Relaxed structures: Pm-3m YZn(110) on Fm-3m Cu(110)

3 cells of YZn(110) on 6 of Cu(110), with [1-1-1] along [1-1-1]; the film is strained by +0.5% and +0.5% in the plane and −0.3% along its normal. The learned potential PET-MAD placed the film on the substrate, for up to three pairs of terminations. DFT then relaxed up to 6 Å on each side of the interface, with the rest of the substrate held and the rest of the film rigid, and the same atoms of each slab alone.

The interface (60 Cu, 15 Y and 15 Zn atoms), relaxed in r2SCAN+rVV10:
90
Lattice="5.0479 3.5694 0 -5.0479 7.1388 0 0 0 38.4" pbc="T T F"
Cu -1.258 1.783 7.67
Cu 1.266 1.783 7.67
Cu -3.782 5.352 7.67
Cu -1.258 5.352 7.67
Cu 1.266 5.352 7.67
Cu -1.258 8.921 7.67
Cu -2.52 3.568 8.805
Cu 0.004 3.568 8.805
Cu 2.528 3.568 8.805
Cu -5.044 7.137 8.805
Cu -2.52 7.137 8.805
Cu 0.004 7.137 8.805
Cu -1.257 1.785 10.102
Cu 1.267 1.785 10.102
Cu -3.781 5.354 10.102
Cu -1.257 5.354 10.102
Cu 1.267 5.354 10.102
Cu -1.257 8.924 10.102
Cu 0.001 0 11.337
Cu -2.523 3.569 11.337
Cu 0.001 3.569 11.337
Cu 2.525 3.569 11.337
Cu -2.523 7.139 11.337
Cu 0.001 7.139 11.337
Cu -1.262 1.785 12.575
Cu 1.262 1.785 12.575
Cu -3.786 5.354 12.575
Cu -1.262 5.354 12.575
Cu 1.262 5.354 12.575
Cu -1.262 8.924 12.575
Cu 0.001 0.001 13.802
Cu 0 3.572 13.843
Cu 2.514 3.576 13.833
Cu -2.523 7.133 13.807
Cu 2.522 7.136 13.841
Cu 0.007 7.13 13.865
Cu -1.252 8.918 15.043
Cu 1.257 1.776 15.081
Cu 3.763 5.349 15.077
Cu -3.781 5.353 15.09
Cu -1.246 5.353 15.096
Cu 1.244 5.357 15.155
Cu 2.462 3.54 16.339
Cu 5.011 3.579 16.252
Cu 2.519 7.14 16.341
Cu -2.46 7.157 16.262
Cu -0.012 3.517 16.351
Cu 0.058 7.164 16.498
Cu -1.259 8.967 17.481
Cu 1.195 1.572 17.633
Cu -1.198 5.312 17.585
Cu 3.651 5.305 17.597
Cu -3.684 5.573 17.579
Cu 1.221 5.334 17.801
Cu -2.1 7.206 18.744
Cu 2.308 3.325 18.824
Cu -0.127 3.394 18.805
Cu 4.785 3.521 18.758
Cu -2.598 3.687 18.804
Cu 0.215 8.147 19.387
Y -0.386 5.695 20.532
Y 3.285 5.114 20.683
Zn -1.514 9.157 20.685
Y -3.711 7.08 20.925
Zn 0.945 3.031 20.957
Zn 2.01 7.707 21.124
Zn 1.406 5.392 23.085
Zn -0.351 0.627 23.326
Zn -2.145 6.399 23.325
Y 0.298 8.231 23.309
Y 2.203 2.437 23.404
Y -1.13 3.62 23.372
Zn 0.487 2.994 25.823
Zn -2.878 4.183 25.823
Y 3.011 4.778 25.823
Y -0.354 5.968 25.823
Y -3.72 7.158 25.823
Zn -1.196 8.943 25.823
Y 2.172 2.395 28.306
Y -1.194 3.585 28.306
Y 0.489 8.344 28.306
Zn -0.352 0.615 28.354
Zn 1.331 5.374 28.354
Zn -2.034 6.564 28.354
Zn 0.484 2.989 30.743
Zn -2.881 4.178 30.743
Zn -1.199 8.938 30.743
Y 3.008 4.776 30.788
Y -0.357 5.966 30.788
Y -3.723 7.155 30.788

The strained slab of Pm-3m YZn(110) alone (15 Y and 15 Zn atoms), relaxed in r2SCAN+rVV10:
30
Lattice="5.0479 3.5694 0 -5.0479 7.1388 0 0 0 23.04" pbc="T T F"
Zn 0.473 2.962 6.642
Zn -2.89 4.152 6.642
Y 2.998 4.748 6.561
Y -0.366 5.939 6.561
Y -3.736 7.124 6.561
Zn -1.215 8.912 6.642
Zn -0.371 0.585 8.986
Zn 1.316 5.345 8.985
Zn -2.052 6.534 8.984
Y 2.152 2.369 9.052
Y -1.211 3.561 9.053
Y 0.47 8.318 9.052
Zn 0.472 2.963 11.526
Zn -2.893 4.153 11.526
Y 2.996 4.748 11.526
Y -0.369 5.938 11.526
Y -3.734 7.128 11.526
Zn -1.21 8.912 11.526
Y 2.157 2.365 14.009
Y -1.208 3.555 14.009
Y 0.474 8.314 14.009
Zn -0.366 0.585 14.057
Zn 1.316 5.344 14.057
Zn -2.049 6.533 14.057
Zn 0.469 2.958 16.445
Zn -2.896 4.148 16.445
Zn -1.213 8.907 16.445
Y 2.993 4.746 16.49
Y -0.372 5.936 16.49
Y -3.737 7.125 16.49
